Relaxed crystal structures

KCdBi (P4/nmm), relaxed in r2SCAN+rVV10:
{"group": "P4/nmm", "origin": 2, "cell": {"a": 4.883, "c": 8.307}, "sites": [["K", "2c", 0.25, 0.25, 0.6634], ["Cd", "2a", 0.75, 0.25, 0], ["Bi", "2c", 0.25, 0.25, 0.2173]]}
